Relaxed structures from a DFT study of B at the coincidence interface of Ir(111) with O-terminated α-quartz SiO2(0001)

They can include metastable forms and reference structures, such as a clean host or a free molecule. Learned potentials proposed many of the starting structures, and made any amorphous part.

A periodic cell (BIr78O48Si20), relaxed in r2SCAN with the first 25 atoms held:
147
Lattice="9.5154 2.3545 0 -6.7967 7.0634 0 0.8996 0.0481 23.8872" pbc="T T T"
Ir -0.681 1.996 0.01
Ir 1.991 2.03 0.013
Ir 4.711 2.02 0.024
Ir 7.373 2.006 0.012
Ir -2.09 4.313 0.049
Ir -0.788 6.667 0.036
Ir 4.712 6.738 0.035
Ir 0.621 4.396 0.058
Si 3.661 5.939 20.969
Si 1.976 1.242 21.064
Si 6.921 3.018 21.11
Si -1.114 5.531 21.125
O 3.867 4.544 21.793
O -5.101 6.904 21.824
O 6.925 4.425 21.892
O 2.847 6.952 21.947
O -1.066 4.178 21.991
O 1.692 2.418 22.22
O -1.355 6.789 22.16
O 6.952 1.861 22.285
Ir 4.201 4.455 23.779
Ir -5.232 6.776 23.821
Ir 6.935 4.45 23.862
Ir -2.529 6.747 23.866
Ir 2.864 6.812 23.873
Ir 3.33 1.249 2.135
Ir 4.68 3.61 2.112
Ir 7.417 3.603 2.119
Ir -4.821 5.967 2.134
Ir 0.614 5.964 2.125
Ir 3.324 5.954 2.146
Ir 1.984 8.316 2.115
Ir 0.621 1.23 2.193
Ir -0.738 3.584 2.196
Ir 1.998 3.601 2.179
Ir -2.115 5.927 2.205
Ir 6.034 5.935 2.172
Ir -0.749 8.3 2.227
Ir -2.117 2.797 4.36
Ir 0.615 2.799 4.395
Ir 3.324 2.792 4.363
Ir 6.041 2.794 4.381
Ir 8.763 2.799 4.362
Ir -0.759 5.148 4.379
Ir 4.675 5.147 4.382
Ir -3.477 5.165 4.386
Ir 1.969 5.157 4.371
Ir -4.838 7.5 4.373
Ir -2.11 7.508 4.408
Ir 0.608 7.5 4.373
Ir 3.321 7.499 4.387
Ir -0.761 2.013 6.612
Ir 1.966 2.013 6.619
Ir 4.67 2.018 6.595
Ir 7.389 2.017 6.605
Ir -2.117 4.365 6.593
Ir 0.602 4.367 6.609
Ir 3.32 4.37 6.597
Ir 6.022 4.367 6.578
Ir -6.197 6.719 6.588
Ir -3.477 6.72 6.63
Ir -0.763 6.731 6.606
Ir 1.947 6.718 6.594
Ir 4.68 6.721 6.609
Ir 0.595 1.229 8.776
Ir -0.767 3.591 8.784
Ir 4.664 3.569 8.768
Ir 7.396 3.573 8.791
Ir -4.852 5.92 8.801
Ir 0.584 5.932 8.829
Ir 3.273 5.918 8.821
Ir 6.054 5.939 8.811
Ir 1.924 8.267 8.792
Ir 3.293 1.218 8.886
Ir 1.942 3.573 8.88
Ir -2.141 5.945 8.853
Ir -0.783 8.262 8.851
Ir 6.058 2.815 10.919
Ir 8.726 2.757 10.914
Ir 3.294 7.454 10.921
Ir 1.883 0.46 10.98
Ir -2.121 2.791 10.967
Ir 0.531 2.81 11.006
Ir 3.315 2.813 11.01
Ir -3.527 5.136 10.986
Ir -0.815 5.137 10.955
Ir 1.937 5.131 11.042
Ir 4.665 5.12 10.957
Ir 0.572 7.492 11.039
Ir -2.14 7.534 11.051
O 9.899 2.427 12.618
O -0.458 2.572 12.849
B 4.791 4.428 12.89
O -3.841 5.294 12.9
O 1.849 5.083 13.02
O 0.657 7.437 13.012
O -2.194 7.719 13.03
O 4.04 3.26 13.159
Si 0.056 1.281 13.711
O 5.583 5.057 13.793
Si 0.859 6.064 13.849
Si 4.672 1.931 13.99
Si 5.48 6.669 14.144
O -0.548 5.304 14.204
O 1.47 1.64 14.381
O 6.108 2.52 14.387
O 3.981 6.729 14.714
O 8.563 3.111 14.855
O -2.958 4.804 15.226
O 3.858 1.622 15.343
O 1.505 6.405 15.305
Si 7.12 2.919 15.576
Si -1.418 5.174 15.565
Si 2.31 1.357 15.723
Si 3.001 6.239 15.89
O -4.757 6.931 16.269
O 6.79 4.276 16.401
O 3.176 4.712 16.415
O -1.265 6.539 16.409
O -1 3.926 16.513
O 7.008 1.717 16.629
O 1.893 2.408 16.859
O 3.31 7.213 17.123
Si -2.041 3.025 17.379
Si -0.552 7.595 17.406
Si 2.519 3.727 17.537
Si 3.977 8.614 17.522
O 9.559 2.508 17.956
O 6.31 6.251 18.093
O 1.27 4.426 18.28
O 0.625 6.945 18.287
O -1.742 8.139 18.355
O -1.202 2.362 18.575
O 3.659 3.291 18.587
O -4.505 6.058 18.749
Si 9.149 3.486 19.158
Si 1.243 5.767 19.173
Si -3.581 4.863 19.343
Si 4.435 2.138 19.4
O 2.782 5.952 19.616
O 0.974 1.639 19.875
O -2.228 5.497 19.961
O 8.239 2.716 20.238
O 5.639 2.851 20.181
O 3.472 1.393 20.468
O 0.353 5.672 20.498
O 5.138 6.456 20.519

A periodic cell (BIr78O48Si20), relaxed in r2SCAN with the first 25 atoms held:
147
Lattice="9.5154 2.3545 0 -6.7967 7.0634 0 0.8996 0.0481 23.8872" pbc="T T T"
Ir -0.681 1.996 0.01
Ir 1.991 2.03 0.013
Ir 4.711 2.02 0.024
Ir 7.373 2.006 0.012
Ir -2.09 4.313 0.049
Ir -0.788 6.667 0.036
Ir 4.712 6.738 0.035
Ir 0.621 4.396 0.058
Si 3.661 5.939 20.969
Si 1.976 1.242 21.064
Si 6.921 3.018 21.11
Si -1.114 5.531 21.125
O 3.867 4.544 21.793
O -5.101 6.904 21.824
O 6.925 4.425 21.892
O 2.847 6.952 21.947
O -1.066 4.178 21.991
O 1.692 2.418 22.22
O -1.355 6.789 22.16
O 6.952 1.861 22.285
Ir 4.201 4.455 23.779
Ir -5.232 6.776 23.821
Ir 6.935 4.45 23.862
Ir -2.529 6.747 23.866
Ir 2.864 6.812 23.873
Ir 3.32 1.26 2.136
Ir 4.669 3.618 2.113
Ir 7.407 3.614 2.118
Ir -4.829 5.972 2.135
Ir 0.606 5.974 2.127
Ir 1.972 8.326 2.115
Ir 0.609 1.239 2.191
Ir -0.748 3.598 2.197
Ir 1.987 3.612 2.179
Ir -2.126 5.942 2.202
Ir 6.024 5.945 2.168
Ir 3.312 5.963 2.158
Ir -0.757 8.311 2.228
Ir 1.934 0.455 4.367
Ir -2.139 2.819 4.358
Ir 0.587 2.817 4.396
Ir 3.301 2.814 4.362
Ir 6.021 2.818 4.378
Ir 8.738 2.82 4.364
Ir -3.499 5.185 4.388
Ir -0.786 5.166 4.385
Ir 1.945 5.176 4.376
Ir 4.654 5.17 4.385
Ir -2.133 7.533 4.405
Ir 0.589 7.521 4.378
Ir 3.298 7.521 4.391
Ir -0.8 2.046 6.617
Ir 1.925 2.045 6.61
Ir 7.356 2.046 6.612
Ir 4.641 2.05 6.595
Ir -2.146 4.391 6.59
Ir 0.574 4.399 6.608
Ir 3.287 4.397 6.607
Ir 5.989 4.394 6.58
Ir 1.922 6.742 6.617
Ir 4.641 6.742 6.616
Ir -3.51 6.75 6.614
Ir -0.791 6.763 6.596
Ir 3.277 9.102 6.585
Ir 3.246 1.234 8.826
Ir 0.54 1.273 8.779
Ir -0.836 3.611 8.842
Ir 1.884 3.605 8.83
Ir 4.625 3.612 8.785
Ir 7.351 3.629 8.815
Ir -4.899 5.97 8.772
Ir -2.183 5.988 8.845
Ir 0.53 5.968 8.808
Ir 5.995 5.99 8.786
Ir -0.822 8.304 8.849
Ir 1.882 8.312 8.8
Ir 3.304 5.947 8.874
Ir 5.989 2.831 10.931
Ir 8.66 2.826 10.938
Ir 1.859 5.181 10.945
Ir 3.24 7.542 10.921
Ir 1.837 0.54 10.955
Ir 3.24 2.848 10.957
Ir -2.251 2.889 11.01
Ir 0.45 2.854 11.043
Ir -0.858 5.199 10.953
Ir -3.603 5.263 10.963
Ir 0.521 7.527 11.032
Ir -2.197 7.598 11.057
Ir 4.611 5.16 11.206
O 9.837 2.453 12.594
B 3.295 4.316 12.764
O 6.122 5.286 12.822
O -4.217 5.43 12.863
O -0.007 2.693 13.005
O 2.181 5.131 13.049
O 0.73 7.382 13.022
O -2.228 7.908 13.033
O 3.626 3.352 13.635
Si 0.187 1.277 13.756
Si 5.785 6.582 13.821
Si 1.198 6.163 13.931
Si 4.597 2.081 14.05
O 6.046 2.746 14.289
O 1.62 1.297 14.464
O 0.031 5.213 14.479
O -2.515 4.799 14.693
O 8.559 3.207 14.822
O 4.627 6.052 14.812
O 2.108 6.682 15.143
O 3.994 1.591 15.474
Si 7.098 2.984 15.492
Si -1.186 5.135 15.531
Si 2.453 1.251 15.825
Si 3.423 6.093 15.881
O 6.745 4.309 16.363
O 3.141 4.608 16.427
O -1.206 6.509 16.374
O 6.978 1.72 16.484
O -4.502 6.846 16.451
O -1.015 3.912 16.565
O 1.877 2.337 16.868
O 3.698 7.068 17.11
Si -0.513 7.605 17.346
Si -2.05 2.985 17.388
Si 2.486 3.657 17.565
Si 4.109 8.53 17.604
O 9.603 2.341 17.969
O 6.326 6.207 18.142
O 0.709 6.951 18.182
O 1.262 4.394 18.312
O -1.669 8.128 18.354
O -1.19 2.225 18.501
O 3.644 3.234 18.597
O -4.49 6.031 18.915
Si 9.168 3.377 19.131
Si 1.253 5.782 19.145
Si 4.456 2.102 19.402
Si -3.557 4.809 19.404
O 2.793 5.964 19.605
O 0.975 1.586 19.852
O -2.203 5.467 19.959
O 8.232 2.673 20.234
O 5.636 2.853 20.183
O 3.48 1.367 20.467
O 0.334 5.733 20.455
O 5.169 6.395 20.571

A periodic cell (BIr78O48Si20), relaxed in r2SCAN with the first 25 atoms held:
147
Lattice="9.5154 2.3545 0 -6.7967 7.0634 0 0.8996 0.0481 23.8872" pbc="T T T"
Ir -0.681 1.996 0.01
Ir 1.991 2.03 0.013
Ir 4.711 2.02 0.024
Ir 7.373 2.006 0.012
Ir -2.09 4.313 0.049
Ir -0.788 6.667 0.036
Ir 4.712 6.738 0.035
Ir 0.621 4.396 0.058
Si 3.661 5.939 20.969
Si 1.976 1.242 21.064
Si 6.921 3.018 21.11
Si -1.114 5.531 21.125
O 3.867 4.544 21.793
O -5.101 6.904 21.824
O 6.925 4.425 21.892
O 2.847 6.952 21.947
O -1.066 4.178 21.991
O 1.692 2.418 22.22
O -1.355 6.789 22.16
O 6.952 1.861 22.285
Ir 4.201 4.455 23.779
Ir -5.232 6.776 23.821
Ir 6.935 4.45 23.862
Ir -2.529 6.747 23.866
Ir 2.864 6.812 23.873
Ir 3.352 1.252 2.135
Ir 4.706 3.605 2.121
Ir 7.444 3.608 2.112
Ir -4.795 5.964 2.132
Ir 0.641 5.965 2.126
Ir 2.009 8.315 2.117
Ir 0.649 1.229 2.193
Ir -0.714 3.585 2.196
Ir 2.025 3.606 2.182
Ir -2.09 5.933 2.21
Ir 6.06 5.935 2.174
Ir 3.349 5.96 2.15
Ir -0.717 8.301 2.227
Ir -2.062 2.797 4.358
Ir 0.668 2.8 4.396
Ir 3.381 2.799 4.368
Ir 6.101 2.799 4.385
Ir 8.817 2.801 4.367
Ir -0.698 5.148 4.375
Ir 4.731 5.144 4.391
Ir -3.414 5.159 4.393
Ir 2.027 5.158 4.376
Ir -4.783 7.501 4.371
Ir -2.051 7.512 4.407
Ir 0.666 7.505 4.373
Ir 3.379 7.502 4.399
Ir -0.685 2.01 6.609
Ir 2.04 2.021 6.617
Ir 4.752 2.014 6.61
Ir 7.469 2.018 6.604
Ir -2.052 4.361 6.601
Ir 0.678 4.367 6.614
Ir 3.402 4.367 6.622
Ir 6.108 4.371 6.592
Ir -6.125 6.714 6.594
Ir -3.397 6.72 6.611
Ir -0.672 6.731 6.603
Ir 2.034 6.713 6.609
Ir 4.748 6.716 6.607
Ir 0.685 1.229 8.803
Ir 3.419 1.229 8.802
Ir -0.661 3.584 8.782
Ir 4.783 3.584 8.818
Ir 7.517 3.57 8.811
Ir -4.747 5.935 8.75
Ir -2.027 5.948 8.835
Ir 0.694 5.932 8.8
Ir 6.171 5.926 8.847
Ir 2.057 8.252 8.847
Ir 2.017 3.563 8.851
Ir 3.432 5.91 8.87
Ir -0.649 8.265 8.855
Ir 2.079 0.472 10.906
Ir 8.898 2.747 10.945
Ir 6.171 2.797 10.94
Ir -0.676 5.163 10.939
Ir -1.936 2.79 11.006
Ir 3.479 2.801 10.958
Ir 4.905 5.14 11.026
Ir -3.374 5.214 10.971
Ir 2.096 5.182 11.005
Ir -1.998 7.524 11.048
Ir 0.714 7.477 11.043
Ir 3.493 7.502 10.973
Ir 0.737 2.855 11.226
B 2.079 3.596 12.733
O -4.663 5.426 12.669
O 9.328 2.467 12.847
O -0.756 2.694 12.833
O 5.471 5.251 12.962
O 0.782 7.281 13.034
O -2.132 7.71 13.043
O 3.206 2.88 13.127
O 1.858 4.834 13.3
Si -0.413 1.389 13.796
Si 5.236 6.623 13.789
Si 4.268 1.89 13.959
Si 0.84 5.993 13.967
O -0.556 5.238 14.228
O 5.474 2.832 14.445
O 0.955 1.753 14.586
O -3.076 4.873 14.687
O 3.998 6.324 14.75
O 7.995 3.348 14.883
O 3.471 1.388 15.256
Si -1.645 5.06 15.414
O 1.498 6.336 15.398
Si 6.612 2.934 15.589
Si 1.949 1.251 15.755
Si 2.991 6.012 15.94
O -5.098 6.78 16.167
O -1.383 3.704 16.262
O 3.031 4.464 16.409
O -1.497 6.308 16.443
O -0.132 8.584 16.351
O 6.351 4.112 16.672
O 1.759 2.207 17.033
O 3.354 6.967 17.174
Si -0.714 7.433 17.325
Si 7.293 5.233 17.379
Si 3.874 8.442 17.527
Si 2.411 3.563 17.615
O 9.443 2.27 18.046
O 6.294 6.204 18.174
O 0.553 6.862 18.157
O 1.206 4.359 18.332
O -1.167 2.254 18.42
O -1.801 8.053 18.35
O 3.602 3.209 18.632
O -4.498 6.033 18.671
Si 9.153 3.418 19.132
Si 1.214 5.761 19.141
Si 4.436 2.072 19.411
Si -3.589 4.877 19.36
O 2.75 5.944 19.62
O 0.996 1.584 19.825
O -2.241 5.514 19.971
O 5.666 2.801 20.141
O 8.259 2.751 20.28
O 3.49 1.357 20.511
O 0.331 5.729 20.472
O 5.121 6.494 20.539

A periodic cell (BIr78O48Si20), relaxed in r2SCAN with the first 25 atoms held:
147
Lattice="9.5154 2.3545 0 -6.7967 7.0634 0 0.8996 0.0481 23.8872" pbc="T T T"
Ir -0.681 1.996 0.01
Ir 1.991 2.03 0.013
Ir 4.711 2.02 0.024
Ir 7.373 2.006 0.012
Ir -2.09 4.313 0.049
Ir -0.788 6.667 0.036
Ir 4.712 6.738 0.035
Ir 0.621 4.396 0.058
Si 3.661 5.939 20.969
Si 1.976 1.242 21.064
Si 6.921 3.018 21.11
Si -1.114 5.531 21.125
O 3.867 4.544 21.793
O -5.101 6.904 21.824
O 6.925 4.425 21.892
O 2.847 6.952 21.947
O -1.066 4.178 21.991
O 1.692 2.418 22.22
O -1.355 6.789 22.16
O 6.952 1.861 22.285
Ir 4.201 4.455 23.779
Ir -5.232 6.776 23.821
Ir 6.935 4.45 23.862
Ir -2.529 6.747 23.866
Ir 2.864 6.812 23.873
Ir 3.326 1.258 2.137
Ir 4.673 3.618 2.113
Ir 7.41 3.607 2.115
Ir -4.821 5.969 2.139
Ir 0.615 5.973 2.13
Ir 1.981 8.324 2.113
Ir 0.616 1.237 2.189
Ir -0.749 3.591 2.199
Ir 1.992 3.61 2.181
Ir -2.118 5.932 2.206
Ir 6.035 5.939 2.176
Ir 3.321 5.96 2.155
Ir -0.755 8.31 2.225
Ir 1.946 0.452 4.372
Ir -2.119 2.807 4.373
Ir 0.606 2.81 4.399
Ir 3.312 2.806 4.366
Ir 6.029 2.807 4.386
Ir 8.753 2.814 4.36
Ir -3.484 5.177 4.385
Ir -0.762 5.162 4.381
Ir 1.958 5.167 4.384
Ir 4.662 5.162 4.389
Ir -2.122 7.522 4.404
Ir 0.598 7.519 4.37
Ir 3.309 7.513 4.392
Ir -0.796 2.041 6.609
Ir 1.948 2.031 6.63
Ir 4.657 2.042 6.608
Ir 7.372 2.041 6.6
Ir -2.143 4.383 6.613
Ir 0.579 4.384 6.61
Ir 3.302 4.382 6.615
Ir 6.006 4.388 6.575
Ir -6.217 6.744 6.583
Ir -3.494 6.742 6.619
Ir -0.78 6.749 6.604
Ir 1.939 6.73 6.613
Ir 4.661 6.74 6.611
Ir 0.561 1.262 8.785
Ir 4.635 3.585 8.804
Ir 7.382 3.62 8.839
Ir 3.262 5.945 8.834
Ir -4.891 5.975 8.768
Ir -2.138 5.959 8.798
Ir 0.568 5.957 8.822
Ir 6.014 5.959 8.8
Ir -0.781 8.304 8.824
Ir 1.905 8.319 8.785
Ir 3.249 1.244 8.884
Ir -0.791 3.583 8.855
Ir 1.912 3.586 8.889
Ir 8.713 2.808 10.939
Ir -3.546 5.165 10.919
Ir -0.815 5.175 10.945
Ir 4.649 5.182 10.934
Ir 3.28 7.494 10.91
Ir 3.334 2.848 11.03
Ir 6.036 2.842 10.952
Ir 1.928 5.175 10.995
Ir 0.562 7.529 11.035
Ir -2.105 7.555 11.008
Ir 1.955 0.498 11.144
Ir 0.512 2.817 11.053
Ir -2.217 2.864 11.095
O 9.898 2.392 12.596
B -3.496 6.895 12.697
O 1.974 5.186 12.932
O 0.276 2.646 13.033
O 3.503 2.972 13.014
O -3.816 5.584 13.022
O 0.603 7.474 13.026
O 6.84 5.523 13.115
O -2.437 7.575 13.302
Si 0.211 1.217 13.767
Si 1.083 6.167 13.853
Si 4.442 2.092 13.951
Si -3.485 4.233 13.988
O 5.916 2.723 14.153
O -0.182 5.34 14.453
O 4.602 6.06 14.524
O 1.525 0.993 14.668
O 8.436 3.208 14.655
O 2.039 6.613 15.084
O -2.712 4.993 15.171
O 3.882 1.859 15.44
Si 6.992 3.022 15.351
Si -1.194 5.201 15.694
Si 3.47 6.176 15.688
Si 2.411 1.417 15.935
O 6.703 4.37 16.227
O 6.922 1.79 16.389
O 3.331 4.766 16.46
O -0.966 3.88 16.589
O -1.109 6.524 16.587
O 1.774 2.647 16.739
O 3.882 7.318 16.726
O -4.255 7.193 16.863
Si -2.063 2.953 17.337
Si -0.481 7.756 17.405
Si 2.493 3.869 17.517
Si 4.196 8.601 17.612
O 9.624 2.318 17.957
O 6.333 6.155 18.148
O 1.258 4.68 18.164
O 5.108 1.247 18.318
O 0.75 7.25 18.329
O -1.241 2.125 18.43
O 3.519 3.314 18.634
O -4.591 5.871 18.983
Si 9.159 3.34 19.117
Si 1.259 5.959 19.148
Si 4.407 2.209 19.407
Si -3.551 4.731 19.427
O 2.814 6.045 19.596
O 0.952 1.573 19.854
O -2.214 5.449 19.962
O 8.22 2.651 20.229
O 5.606 2.918 20.205
O 3.469 1.394 20.45
O 0.328 5.754 20.437
O 5.205 6.316 20.614

A periodic cell (Ir78O48Si20), relaxed in r2SCAN with the first 25 atoms held:
146
Lattice="9.5154 2.3545 0 -6.7967 7.0634 0 0.8996 0.0481 23.8872" pbc="T T T"
Ir -0.681 1.996 0.01
Ir 1.991 2.03 0.013
Ir 4.711 2.02 0.024
Ir 7.373 2.006 0.012
Ir -2.09 4.313 0.049
Ir -0.788 6.667 0.036
Ir 4.712 6.738 0.035
Ir 0.621 4.396 0.058
Si 3.661 5.939 20.969
Si 1.976 1.242 21.064
Si 6.921 3.018 21.11
Si -1.114 5.531 21.125
O 3.867 4.544 21.793
O -5.101 6.904 21.824
O 6.925 4.425 21.892
O 2.847 6.952 21.947
O -1.066 4.178 21.991
O 1.692 2.418 22.22
O -1.355 6.789 22.16
O 6.952 1.861 22.285
Ir 4.201 4.455 23.779
Ir -5.232 6.776 23.821
Ir 6.935 4.45 23.862
Ir -2.529 6.747 23.866
Ir 2.864 6.812 23.873
Ir 3.328 1.257 2.138
Ir 4.675 3.617 2.115
Ir 7.413 3.609 2.12
Ir -4.822 5.97 2.141
Ir 0.618 5.974 2.131
Ir 1.981 8.322 2.119
Ir 0.617 1.235 2.193
Ir -0.743 3.591 2.202
Ir 1.994 3.609 2.185
Ir -2.116 5.933 2.207
Ir 6.032 5.943 2.174
Ir 3.319 5.96 2.158
Ir -0.752 8.31 2.226
Ir 1.951 0.452 4.375
Ir -2.123 2.812 4.368
Ir 0.606 2.81 4.404
Ir 3.317 2.804 4.373
Ir 6.034 2.807 4.39
Ir 8.755 2.816 4.369
Ir -3.48 5.177 4.39
Ir -0.761 5.162 4.385
Ir 1.961 5.167 4.389
Ir 4.669 5.158 4.39
Ir -2.116 7.521 4.408
Ir 0.601 7.519 4.377
Ir 3.314 7.512 4.402
Ir -0.779 2.036 6.636
Ir 1.949 2.03 6.623
Ir 4.666 2.042 6.611
Ir 7.38 2.036 6.616
Ir -2.134 4.376 6.613
Ir 0.585 4.388 6.614
Ir 3.308 4.381 6.617
Ir 6.016 4.388 6.585
Ir -6.212 6.742 6.593
Ir -3.484 6.739 6.624
Ir 1.943 6.732 6.624
Ir 4.67 6.739 6.616
Ir -0.768 6.751 6.603
Ir 0.576 1.265 8.796
Ir 4.641 3.583 8.81
Ir 7.378 3.62 8.846
Ir 3.268 5.944 8.837
Ir -4.865 5.968 8.778
Ir -2.14 5.967 8.843
Ir 0.568 5.954 8.836
Ir 6.025 5.969 8.819
Ir 1.908 8.312 8.805
Ir 3.287 1.244 8.891
Ir -0.789 3.59 8.87
Ir 1.92 3.59 8.887
Ir -0.79 8.29 8.863
Ir -3.538 5.211 10.946
Ir 4.651 5.164 10.936
Ir 3.292 7.509 10.918
Ir 1.869 0.483 10.967
Ir 3.328 2.823 11.03
Ir 8.71 2.822 10.959
Ir 6.04 2.852 10.962
Ir -0.812 5.177 10.969
Ir 1.939 5.167 10.997
Ir 0.516 2.826 11.074
Ir -2.208 2.864 11.109
Ir -2.122 7.543 11.061
Ir 0.581 7.523 11.05
O 9.939 2.399 12.576
O -4.117 5.272 12.806
O 2.058 5.177 12.919
O 0.352 2.627 13.041
O 3.535 2.915 12.978
O 0.759 7.486 13.015
O -2.049 7.657 13.02
O 6.895 5.423 13.085
Si 0.27 1.19 13.784
Si 4.586 2.004 13.824
Si 1.177 6.16 13.86
Si 5.993 6.536 13.864
O 5.971 2.814 14.108
O -0.112 5.354 14.409
O 4.705 5.891 14.611
O 1.561 0.941 14.69
O 8.482 3.213 14.661
O -2.684 5.06 14.929
O 2.132 6.566 15.094
O 4.009 1.704 15.302
Si 7.024 3.028 15.333
Si -1.219 5.229 15.574
Si 3.582 6.226 15.727
Si 2.522 1.461 15.858
O 6.935 1.76 16.335
O 6.734 4.336 16.26
O 1.944 2.822 16.49
O -1.022 3.917 16.497
O -1.145 6.528 16.511
O 4.011 7.531 16.546
O 3.448 4.965 16.713
O -4.214 7.409 17.001
Si -2.048 2.978 17.315
Si -0.467 7.72 17.347
Si 2.552 3.9 17.522
Si -5.278 6.356 17.588
O 9.622 2.347 17.948
O 6.339 6.165 18.134
O 1.256 4.578 18.214
O 0.775 7.164 18.236
O 5.179 1.208 18.337
O -1.177 2.208 18.421
O 3.515 3.22 18.621
O -4.607 5.862 18.954
Si 9.162 3.376 19.102
Si 1.254 5.91 19.127
Si 4.427 2.152 19.405
Si -3.559 4.737 19.41
O 2.802 6.016 19.602
O 0.955 1.58 19.861
O -2.23 5.45 19.976
O 8.205 2.683 20.199
O 5.59 2.898 20.23
O 0.315 5.772 20.423
O 3.477 1.355 20.459
O 5.199 6.322 20.604

A periodic cell (BIr77O48Si20), relaxed in r2SCAN with the first 25 atoms held:
146
Lattice="9.5154 2.3545 0 -6.7967 7.0634 0 0.8996 0.0481 23.8872" pbc="T T T"
Ir -0.681 1.996 0.01
Ir 1.991 2.03 0.013
Ir 4.711 2.02 0.024
Ir 7.373 2.006 0.012
Ir -2.09 4.313 0.049
Ir -0.788 6.667 0.036
Ir 4.712 6.738 0.035
Ir 0.621 4.396 0.058
Si 3.661 5.939 20.969
Si 1.976 1.242 21.064
Si 6.921 3.018 21.11
Si -1.114 5.531 21.125
O 3.867 4.544 21.793
O -5.101 6.904 21.824
O 6.925 4.425 21.892
O 2.847 6.952 21.947
O -1.066 4.178 21.991
O 1.692 2.418 22.22
O -1.355 6.789 22.16
O 6.952 1.861 22.285
Ir 4.201 4.455 23.779
Ir -5.232 6.776 23.821
Ir 6.935 4.45 23.862
Ir -2.529 6.747 23.866
Ir 2.864 6.812 23.873
Ir 3.324 1.258 2.137
Ir 4.671 3.618 2.114
Ir 7.409 3.613 2.118
Ir -4.826 5.97 2.136
Ir 0.608 5.972 2.128
Ir 1.974 8.324 2.114
Ir 0.612 1.237 2.19
Ir -0.753 3.594 2.204
Ir 1.989 3.609 2.178
Ir -2.119 5.936 2.209
Ir 6.028 5.949 2.173
Ir 3.313 5.962 2.159
Ir -0.754 8.309 2.227
Ir 1.937 0.455 4.368
Ir -2.148 2.81 4.37
Ir 0.595 2.812 4.391
Ir 3.305 2.812 4.374
Ir 6.022 2.813 4.38
Ir 8.743 2.818 4.364
Ir -3.497 5.193 4.398
Ir -0.773 5.157 4.399
Ir 1.952 5.172 4.377
Ir 4.655 5.164 4.382
Ir -2.13 7.531 4.404
Ir 0.592 7.519 4.377
Ir 3.301 7.518 4.392
Ir -0.791 2.043 6.62
Ir 1.936 2.043 6.617
Ir 7.361 2.045 6.612
Ir 4.643 2.05 6.611
Ir -2.141 4.385 6.592
Ir 0.576 4.396 6.605
Ir 3.292 4.388 6.616
Ir 5.999 4.395 6.579
Ir -6.23 6.746 6.589
Ir -3.505 6.748 6.619
Ir 1.928 6.737 6.62
Ir 4.642 6.738 6.617
Ir -0.788 6.765 6.597
Ir 0.57 1.293 8.789
Ir -0.825 3.609 8.837
Ir 4.607 3.588 8.837
Ir 7.356 3.62 8.811
Ir -4.892 5.973 8.77
Ir -2.175 5.984 8.84
Ir 0.545 5.959 8.808
Ir 6.001 5.989 8.778
Ir 1.892 8.302 8.797
Ir 3.247 1.274 8.889
Ir 1.928 3.587 8.877
Ir 3.312 5.906 8.883
Ir -0.838 8.305 8.853
Ir 1.804 0.509 10.936
Ir 6.032 2.813 10.918
Ir 8.665 2.824 10.934
Ir -0.843 5.199 10.944
Ir 1.888 5.169 10.938
Ir 3.254 7.527 10.921
Ir 0.44 2.844 11.013
Ir -2.253 2.869 10.988
Ir -3.598 5.259 10.953
Ir 0.527 7.519 11.034
Ir -2.19 7.579 11.006
Ir 4.61 5.13 11.151
O 9.833 2.467 12.594
B 3.304 4.387 12.676
O 6.112 5.275 12.788
O -4.261 5.409 12.842
O -2.258 7.953 12.936
O 0.017 2.716 12.971
O 2.179 5.168 13.023
O 0.697 7.394 13.029
O 3.558 3.319 13.423
Si 0.15 1.299 13.739
Si 5.782 6.568 13.791
Si 1.195 6.178 13.925
Si 4.532 2.124 13.957
O 5.972 2.796 14.242
O 1.552 1.313 14.495
O 0.046 5.218 14.495
O -2.506 4.806 14.635
O 8.483 3.244 14.762
O 4.643 6.03 14.799
O 2.129 6.691 15.122
O 3.95 1.623 15.386
Si 7.034 2.992 15.447
Si -1.198 5.127 15.514
Si 2.437 1.267 15.818
Si 3.436 6.091 15.863
O 6.939 1.698 16.406
O 6.702 4.29 16.367
O 3.147 4.607 16.41
O -1.241 6.491 16.377
O -4.485 6.86 16.45
O -1.046 3.888 16.531
O 1.893 2.342 16.888
O 3.717 7.07 17.088
Si -0.538 7.61 17.319
Si -2.068 2.966 17.375
Si 2.49 3.677 17.565
Si 4.122 8.532 17.594
O 9.609 2.333 17.963
O 6.325 6.196 18.144
O 0.687 6.979 18.173
O 1.258 4.429 18.286
O -1.692 8.163 18.315
O -1.187 2.211 18.477
O 3.638 3.272 18.616
O -4.484 6.026 18.908
Si 9.169 3.371 19.124
Si 1.246 5.809 19.134
Si 4.448 2.118 19.395
Si -3.555 4.803 19.402
O 2.785 5.984 19.604
O 0.97 1.584 19.852
O -2.204 5.464 19.959
O 8.23 2.674 20.229
O 5.638 2.846 20.182
O 0.329 5.742 20.445
O 3.476 1.37 20.455
O 5.169 6.392 20.569
